Relaxed structures: P21/c ZrO2(110) on P-1 CaGe2O5(10-1)

2 cells of ZrO2(110) on 2 of CaGe2O5(10-1), with [001] along [010]; the film is strained by +4.4% and −3.4% in the plane and −0.1% along its normal. The learned potential PET-MAD placed the film on the substrate, for up to three pairs of terminations. DFT then relaxed up to 6 Å on each side of the interface, with the rest of the substrate held and the rest of the film rigid, and the same atoms of each slab alone.

The interface (16 Ca, 32 Ge, 160 O and 40 Zr atoms), relaxed in r2SCAN+rVV10:
248
Lattice="5.5257 0 0 -1.1746 14.1361 0 0 0 50.4" pbc="T T F"
O 0.77 5.581 7.017
O 2.945 12.649 7.017
O 3.408 5.849 7.135
O 0.057 12.918 7.135
O 2.91 1.127 7.18
O -0.44 8.195 7.18
Ge 4.946 6.488 7.66
Ge 1.595 13.556 7.66
O 0.04 3.049 7.867
O 2.216 10.117 7.867
Ge 4.091 2.234 7.988
Ge 2.106 5.036 8.013
Ge 0.741 9.302 7.988
Ge 4.282 12.104 8.013
O 2.804 3.445 8.545
O -0.547 10.513 8.545
O 4.721 1.014 9.142
O 1.371 8.082 9.142
O 4.726 6.501 9.429
O 1.376 13.569 9.429
Ca 1.254 1.926 9.68
O 1.682 5.49 9.663
Ca 3.43 8.994 9.68
O 3.857 12.558 9.663
Ge 0.738 6.972 10.436
Ge 2.914 14.04 10.436
Ca 3.514 5.141 10.956
Ca 0.164 12.209 10.956
O 3.091 1.228 11.205
O -0.259 8.296 11.205
O 0.258 0.244 11.275
O 2.434 7.312 11.275
O 1.998 3.438 11.678
O 4.173 10.506 11.678
O 4.681 3.247 11.81
O 1.331 10.315 11.81
O 0.165 5.8 11.878
O 2.341 12.868 11.878
Ge 0.555 4.145 12.36
Ge 2.73 11.213 12.36
Ge 3.237 2.271 12.68
Ge -0.113 9.339 12.68
Ge 0.393 0.397 13.001
Ge 2.569 7.465 13.001
O 1.8 1.302 13.519
O 2.943 5.821 13.533
O 3.975 8.37 13.519
O -0.407 12.889 13.533
O 4.482 1.145 13.66
O 1.131 8.213 13.66
O 0.691 4.282 14.104
O 2.867 11.35 14.104
O 3.288 3.316 14.174
O -0.062 10.384 14.174
Ca -0.365 6.531 14.49
Ca 1.81 13.599 14.49
Ge 2.354 4.644 14.993
Ge 4.53 11.712 14.993
Ca 5.074 2.757 15.496
Ca 1.724 9.825 15.496
O 1.421 5.973 15.812
O 3.597 13.041 15.812
O 4.018 5.007 15.881
O 0.668 12.075 15.881
O 3.578 1.075 16.325
O 0.227 8.143 16.325
O 0.733 0.918 16.467
O 1.766 3.467 16.453
O 2.909 7.986 16.467
O 3.941 10.535 16.453
Ge 2.14 1.823 16.985
Ge 4.316 8.891 16.985
Ge 1.472 7.017 17.305
Ge 3.648 14.085 17.305
Ge 4.154 5.143 17.626
Ge 0.804 12.211 17.626
O 0.035 6.048 18.144
O 2.211 13.116 18.144
O 4.529 3.499 18.158
O 1.179 10.567 18.158
O 2.717 5.891 18.285
O -0.633 12.959 18.285
O 2.277 1.96 18.729
O 4.452 9.028 18.729
O 4.873 0.993 18.799
O 1.523 8.062 18.799
Ca 1.221 4.209 19.115
Ca 3.396 11.277 19.115
Ge 3.918 2.305 19.617
Ge 0.581 9.38 19.62
Ca 1.081 0.405 20.143
Ca 3.297 7.505 20.129
O 0.042 2.743 20.481
O 2.977 3.596 20.492
O 2.237 9.836 20.518
O -0.361 10.671 20.483
O -0.024 8.15 20.932
O 1.805 5.76 20.974
O 3.91 12.766 20.983
O 3.332 1.066 21.065
O 4.457 5.644 21.174
O 1.022 12.722 21.152
Ge 0.366 6.581 21.561
Ge 2.488 13.548 21.624
Ge 3.042 4.651 21.986
Ge -0.318 11.668 22.003
Ge 0.162 2.885 22.211
Ge 2.455 9.922 22.252
O 2.715 8.197 22.534
O 0.47 1.177 22.59
O 1.58 3.689 22.826
O 3.928 10.587 22.89
O 4.256 3.504 22.981
O 1.053 10.636 23.05
O 0.624 6.798 23.256
O 2.634 13.651 23.351
O -0.406 12.735 23.502
O 3.116 5.626 23.569
Ca 2.757 1.755 23.657
Ge 2.401 7.193 23.983
Ge 0.048 0.165 24.071
Ca -0.151 9.211 24.545
Ca -0.366 5.683 24.825
O 1.502 0.538 25.021
O 3.884 7.626 25.018
O 4.393 1.018 25.093
Ca 1.171 12.624 25.071
O 1.411 7.73 25.34
O 4.553 9.784 26.635
O 1.92 10.025 26.695
O 2.52 2.846 26.816
O 5.123 2.856 26.86
Zr 2.997 8.164 26.875
O -0.425 12.498 26.901
Zr 3.726 1.171 26.994
O -0.124 5.634 27.02
O 2.312 13.136 27.004
O 2.736 6.066 27.187
Zr 3.35 11.408 27.353
Zr 3.791 4.346 27.499
O 2.019 0.809 28.244
O 1.368 7.943 28.235
Zr 0.949 2.543 28.395
Zr 0.353 9.637 28.385
Zr 1.063 5.944 28.6
Zr 0.529 12.988 28.618
O 4.815 1.148 28.699
O 4.121 8.355 28.667
O 1.758 11.299 28.906
O 2.258 4.211 28.979
O 4.486 11.25 29.032
O 5.052 4.181 29.111
O -0.116 6.378 30.339
O -0.684 13.393 30.33
O 2.638 6.446 30.354
O 2.063 13.502 30.353
O 0.858 2.181 30.511
O 0.274 9.283 30.482
Zr 3.782 4.708 30.689
Zr 4.004 8.046 30.722
Zr 3.205 11.759 30.66
Zr 4.599 0.967 30.768
O 3.594 2.678 30.997
O 3.01 9.762 31.013
O 2.026 4.46 31.871
O 1.439 11.528 31.871
Zr 1.076 6.208 32.123
Zr 0.488 13.276 32.123
Zr 1.832 2.475 32.294
Zr 1.244 9.543 32.294
O 4.797 4.959 32.375
O 4.21 12.027 32.375
O 3.03 0.734 32.539
O 2.443 7.802 32.539
O 0.252 0.804 32.564
O -0.335 7.873 32.564
O 0.585 2.921 33.969
O 3.333 2.99 33.993
O -0.002 9.989 33.969
O 2.746 10.058 33.993
Zr 4.531 1.25 34.24
O 0.978 5.833 34.157
Zr 3.943 8.318 34.24
O 0.391 12.901 34.157
Zr 4.699 4.585 34.41
Zr 4.111 11.653 34.41
O 3.748 6.333 34.662
O 3.161 13.401 34.662
O 2.755 1.026 35.504
O 2.168 8.094 35.504
Zr 1.805 2.774 35.756
Zr 1.218 9.842 35.756
Zr 1.974 6.109 35.927
Zr 1.386 13.178 35.927
O 0 1.526 36.009
O -0.587 8.594 36.009
O 0.394 4.439 36.197
O 3.172 4.368 36.172
O 2.584 11.436 36.172
O -0.193 11.507 36.197
O 0.727 6.555 37.602
O 3.475 6.625 37.626
O 0.139 13.623 37.602
O 2.888 13.693 37.626
O 1.707 2.399 37.79
O 1.12 9.467 37.79
Zr 4.673 4.885 37.873
Zr 4.085 11.953 37.873
Zr 5.428 1.151 38.044
Zr 4.84 8.219 38.044
O 4.478 2.899 38.295
O 3.89 9.967 38.295
O 2.963 4.682 39.205
O 2.376 11.75 39.205
Zr 1.922 6.394 39.346
Zr 1.334 13.462 39.346
Zr 2.725 2.656 39.511
Zr 2.138 9.724 39.511
O 0.188 5.092 39.636
O -0.399 12.16 39.636
O 3.841 0.926 39.76
O 1.092 1.028 39.819
O 3.254 7.994 39.76
O 0.504 8.096 39.819
O 1.552 3.166 41.202
O 0.965 10.234 41.202
O 4.293 3.051 41.333
O 3.706 10.119 41.333
O 1.696 6.205 41.409
O 1.109 13.273 41.409
Zr 0.012 1.379 41.64
Zr -0.576 8.447 41.64
O 4.479 6.453 41.735
O 3.892 13.521 41.735
Zr 0.082 4.745 41.784
Zr -0.505 11.813 41.784
Zr 2.73 2.935 42.879
Zr 2.143 10.003 42.879
Zr 2.855 6.231 42.984
Zr 2.268 13.299 42.984
O 3.873 1.182 43.178
O 1.216 1.57 43.179
O 3.286 8.25 43.178
O 0.629 8.638 43.179
O 4.031 4.588 43.348
O 3.444 11.656 43.348
O 1.459 4.643 43.386
O 0.872 11.711 43.386

The strained slab of P21/c ZrO2(110) alone (80 O and 40 Zr atoms), relaxed in r2SCAN+rVV10:
120
Lattice="5.5257 0 0 -1.1746 14.1361 0 0 0 30.24" pbc="T T F"
O 5.052 2.727 6.827
O 4.463 9.796 6.826
O 2.472 2.782 6.862
O 1.883 9.85 6.862
O -0.245 5.812 7.041
O 2.626 6.179 7.032
O -0.836 12.884 7.042
O 2.036 13.247 7.032
Zr 3.655 1.13 7.217
Zr 3.066 8.199 7.217
Zr 3.778 4.433 7.324
Zr 3.189 11.502 7.324
Zr 0.906 2.624 8.424
Zr 0.318 9.692 8.424
O 2.04 0.916 8.474
O 1.451 7.984 8.473
Zr 0.973 5.992 8.568
Zr 0.384 13.061 8.568
O 4.817 1.158 8.791
O 4.229 8.227 8.791
O 2.228 4.317 8.873
O 1.639 11.386 8.873
O 4.967 4.208 9.001
O 4.378 11.277 9
O -0.11 6.345 10.385
O 2.666 6.443 10.439
O -0.697 13.413 10.385
O 2.079 13.511 10.439
O 0.798 2.283 10.566
O 0.21 9.352 10.566
Zr 3.784 4.712 10.692
Zr 3.197 11.781 10.693
Zr 4.585 0.974 10.854
Zr 3.998 8.042 10.854
O 3.55 2.687 10.991
O 2.962 9.755 10.991
O 2.031 4.468 11.908
O 1.444 11.536 11.908
Zr 1.081 6.216 12.16
Zr 0.494 13.284 12.16
Zr 1.837 2.483 12.331
Zr 1.25 9.551 12.331
O 4.802 4.967 12.413
O 4.215 12.035 12.413
O 3.035 0.742 12.577
O 0.257 0.812 12.601
O 2.448 7.81 12.577
O -0.33 7.881 12.601
O 0.59 2.929 14.007
O 3.338 2.998 14.03
O 0.003 9.997 14.007
O 2.751 10.066 14.03
O 0.983 5.841 14.195
O 0.396 12.909 14.195
Zr 4.536 1.258 14.277
Zr 3.949 8.326 14.277
Zr 4.704 4.593 14.448
Zr 4.117 11.661 14.448
O 3.754 6.341 14.699
O 3.166 13.409 14.699
O 2.76 1.034 15.541
O 2.173 8.102 15.541
Zr 1.81 2.782 15.793
Zr 1.223 9.85 15.793
O 0.006 1.534 16.046
Zr 1.979 6.117 15.964
O -0.582 8.602 16.046
Zr 1.391 13.185 15.964
O 0.399 4.447 16.234
O 3.177 4.376 16.21
O 2.59 11.444 16.21
O -0.188 11.515 16.234
O 0.732 6.563 17.64
O 0.145 13.631 17.64
O 3.48 6.633 17.663
O 2.893 13.701 17.663
O 1.712 2.407 17.828
O 1.125 9.475 17.828
Zr 4.678 4.893 17.91
Zr 4.09 11.961 17.91
Zr -0.093 1.159 18.081
Zr -0.68 8.227 18.081
O 4.483 2.907 18.332
O 3.895 9.975 18.332
O 2.968 4.69 19.242
O 2.381 11.758 19.242
Zr 1.927 6.402 19.383
Zr 1.34 13.47 19.383
Zr 2.73 2.664 19.548
Zr 2.143 9.732 19.548
O 0.193 5.1 19.673
O -0.394 12.168 19.673
O 3.846 0.934 19.798
O 3.259 8.002 19.798
O 1.097 1.036 19.857
O 0.51 8.104 19.857
O 1.557 3.174 21.239
O 0.97 10.242 21.239
O 4.298 3.059 21.37
O 1.701 6.213 21.446
O 3.711 10.127 21.37
O 1.114 13.281 21.446
Zr 0.017 1.387 21.678
Zr -0.57 8.455 21.678
Zr 0.087 4.753 21.821
O 4.484 6.461 21.772
Zr -0.5 11.821 21.821
O 3.897 13.529 21.772
Zr 2.736 2.943 22.916
Zr 2.148 10.011 22.916
Zr 2.861 6.239 23.021
Zr 2.273 13.307 23.021
O 3.878 1.19 23.215
O 1.221 1.578 23.216
O 3.291 8.258 23.215
O 0.634 8.646 23.216
O 4.036 4.596 23.385
O 1.464 4.651 23.423
O 0.877 11.719 23.423
O 3.449 11.664 23.385

The interface (16 Ca, 32 Ge, 160 O and 40 Zr atoms), relaxed in r2SCAN+rVV10:
248
Lattice="5.5257 0 0 -1.1746 14.1361 0 0 0 50.4" pbc="T T F"
O 0.778 1.974 7.212
O 2.954 9.043 7.212
O 3.217 0.738 7.416
O -0.134 7.806 7.416
Ca -0.159 3.921 7.733
Ca 2.017 10.989 7.733
Ge 2.259 1.95 8.194
Ge 4.435 9.018 8.194
Ca 5.125 0.457 8.431
Ca 1.775 7.525 8.431
O 1.735 3.626 8.811
O 3.91 10.694 8.811
O 4.153 2.581 8.983
O 0.803 9.649 8.983
O 0.393 5.723 9.349
O 2.569 12.791 9.349
O 3.092 5.636 9.452
O -0.258 12.704 9.452
O 1.832 1.094 9.789
O 4.008 8.162 9.789
Ge 4.49 6.472 10.071
Ge 1.14 13.54 10.071
Ge 1.704 4.631 10.352
Ge 3.88 11.699 10.352
Ge 4.352 2.732 10.707
Ge 1.002 9.8 10.707
O 0.278 3.61 11.16
O 2.454 10.678 11.16
O 4.674 1.099 11.271
O 1.323 8.167 11.271
O 2.941 3.534 11.359
O -0.409 10.602 11.359
O 1.728 5.671 11.842
O 4.657 6.535 11.811
O 3.904 12.739 11.842
O 1.307 13.603 11.811
Ca 1.41 1.787 12.18
Ca 3.586 8.855 12.18
Ge 0.769 6.966 12.692
Ge 2.944 14.034 12.692
Ca 3.489 5.08 13.195
Ca 0.138 12.148 13.195
O 3.186 1.227 13.511
O -0.165 8.295 13.511
O 0.257 0.261 13.581
O 2.432 7.329 13.581
O 1.992 3.397 14.025
O 4.167 10.466 14.025
O 4.674 3.24 14.166
O 0.18 5.789 14.153
O 1.323 10.308 14.166
O 2.356 12.857 14.153
Ge 0.555 4.145 14.684
Ge 2.73 11.213 14.684
Ge 3.237 2.271 15.005
Ge -0.113 9.339 15.005
Ge 0.393 0.397 15.325
Ge 2.569 7.465 15.325
O 1.8 1.302 15.844
O 3.975 8.37 15.844
O 2.943 5.821 15.857
O -0.407 12.889 15.857
O 4.482 1.145 15.985
O 1.131 8.213 15.985
O 0.691 4.282 16.429
O 2.867 11.35 16.429
O 3.288 3.316 16.499
O -0.062 10.384 16.499
Ca -0.365 6.531 16.814
Ca 1.81 13.599 16.814
Ge 2.354 4.644 17.317
Ge 4.53 11.712 17.317
Ca 5.074 2.757 17.82
Ca 1.724 9.825 17.82
O 1.421 5.973 18.136
O 3.597 13.041 18.136
O 4.018 5.007 18.206
O 0.668 12.075 18.206
O 3.578 1.075 18.65
O 0.227 8.143 18.65
O 0.733 0.918 18.791
O 1.766 3.467 18.778
O 2.909 7.986 18.791
O 3.941 10.535 18.778
Ge 2.14 1.823 19.309
Ge 4.316 8.891 19.309
Ge 1.472 7.017 19.63
Ge 3.648 14.085 19.63
Ge 0.784 12.236 19.948
Ge 4.131 5.163 19.951
O 1.158 10.569 20.413
O 4.534 3.522 20.478
O 0.021 6.061 20.461
O 2.208 13.118 20.458
O 2.69 5.888 20.625
O -0.656 12.964 20.614
O 2.279 1.952 21.05
O 4.455 8.992 21.042
O 4.906 1.042 21.105
O 1.557 8.093 21.104
Ca 3.37 11.24 21.24
Ca 1.137 4.207 21.402
Ge 3.953 2.323 21.949
Ge 0.598 9.374 21.911
Ca 3.262 7.629 22.535
Ca 1.066 0.657 22.581
O 2.955 3.709 22.609
O -0.375 10.764 22.568
O 2.23 9.942 22.787
O -0.017 2.822 22.981
O 3.39 1.169 23.375
O 1.771 5.961 23.421
O -0.004 8.246 23.373
O 0.963 12.939 23.447
O 3.923 13.015 23.394
O 4.38 5.896 23.575
Ge 3.065 4.696 24.032
Ge -0.337 11.751 23.995
Ge 2.448 13.708 24.055
Ge 0.325 6.702 24.171
Ge 2.486 10.033 24.54
Ge 0.113 2.91 24.825
O 2.471 8.316 24.879
O 0.868 1.275 24.964
O 1.545 4.062 25.024
O 3.885 10.98 25.007
O 1.013 10.966 25.054
O 4.141 3.827 25.17
O 2.276 13.742 25.803
O 0.352 6.646 25.961
Zr 1.97 0.789 26.639
O 2.96 6.057 26.703
O -0.257 13.017 26.681
O 0.2 2.843 26.822
Zr 1.892 7.85 26.851
O 2.436 9.851 26.945
O 2.802 2.6 27.094
Zr 1.87 4.342 27.068
Zr 0.936 11.325 27.123
O -0.155 9.692 27.232
O 3.881 0.707 28.174
Zr 4.524 6.241 28.267
O 3.456 7.94 28.288
Zr 3.963 13.337 28.337
Zr 4.454 2.657 28.394
O 1.13 0.669 28.526
O 0.736 7.413 28.524
Zr 3.838 9.95 28.489
O 0.57 4.651 28.634
O 2.515 11.774 28.551
O 3.357 4.49 28.705
O -0.252 11.652 28.882
O 2.237 9.511 30.146
O 2.837 2.393 30.198
O 0.073 2.519 30.176
O -0.502 9.497 30.211
O 4.659 6.553 30.332
Zr 1.695 4.149 30.428
O 4.107 13.646 30.379
Zr 1.077 11.224 30.471
Zr 1.5 0.822 30.59
Zr 0.895 7.85 30.551
O 1.915 6.14 30.798
O 1.331 13.232 30.773
O 3.454 4.378 31.685
O 2.867 11.445 31.685
Zr 4.404 2.63 31.937
Zr 3.817 9.698 31.937
Zr 3.648 6.362 32.108
Zr 3.061 13.43 32.108
O 0.683 3.878 32.19
O 0.096 10.946 32.19
O 0.289 0.965 32.379
O 3.037 1.036 32.354
O -0.298 8.033 32.379
O 2.45 8.104 32.354
O 2.147 5.847 33.807
O 4.895 5.917 33.784
O 1.559 12.915 33.807
O 4.308 12.985 33.784
O 4.502 3.004 33.972
O 3.915 10.072 33.972
Zr 1.536 0.519 34.054
Zr 0.949 7.587 34.054
Zr 0.781 4.253 34.225
Zr 0.194 11.321 34.225
O 1.732 2.505 34.477
O 1.144 9.573 34.477
O 3.312 0.743 35.318
O 2.725 7.811 35.318
Zr 3.675 6.063 35.57
Zr 3.088 13.131 35.57
Zr 3.506 2.728 35.741
Zr 2.919 9.796 35.741
O 0.541 0.244 35.823
O -0.046 7.312 35.823
O 5.086 4.398 36.012
O 2.308 4.469 35.987
O 1.721 11.537 35.987
O 4.499 11.466 36.012
O 2.005 2.212 37.44
O 4.753 2.282 37.417
O 1.418 9.28 37.44
O 4.166 9.35 37.417
O 3.773 6.438 37.605
O 3.186 13.506 37.605
Zr 0.807 3.953 37.687
Zr 0.22 11.021 37.687
Zr 0.639 0.618 37.858
Zr 0.052 7.686 37.858
O 1.002 5.938 38.109
O 0.415 13.006 38.109
O 2.517 4.155 39.019
O 1.93 11.223 39.019
Zr 3.558 2.443 39.16
Zr 2.971 9.511 39.16
Zr 2.755 6.181 39.325
Zr 2.168 13.25 39.325
O -0.234 3.746 39.45
O -0.821 10.814 39.45
O 4.976 0.742 39.634
O 2.226 0.843 39.575
O 4.388 7.81 39.634
O 1.639 7.911 39.575
O 3.928 5.671 41.016
O 3.341 12.739 41.016
O 1.187 5.787 41.147
O 0.599 12.855 41.147
O 3.784 2.632 41.224
O 3.197 9.701 41.224
Zr 0.53 0.39 41.455
O 1.001 2.384 41.55
Zr -0.058 7.458 41.455
O 0.414 9.452 41.55
Zr -0.128 4.092 41.598
Zr -0.715 11.16 41.598
Zr 2.749 5.902 42.694
Zr 2.162 12.97 42.694
Zr 2.624 2.606 42.799
Zr 2.037 9.674 42.799
O 4.851 0.199 42.993
O 2.194 0.587 42.992
O 4.264 7.267 42.993
O 1.607 7.655 42.992
O 1.449 4.25 43.162
O 4.021 4.195 43.201
O 0.862 11.317 43.162
O 3.433 11.263 43.201
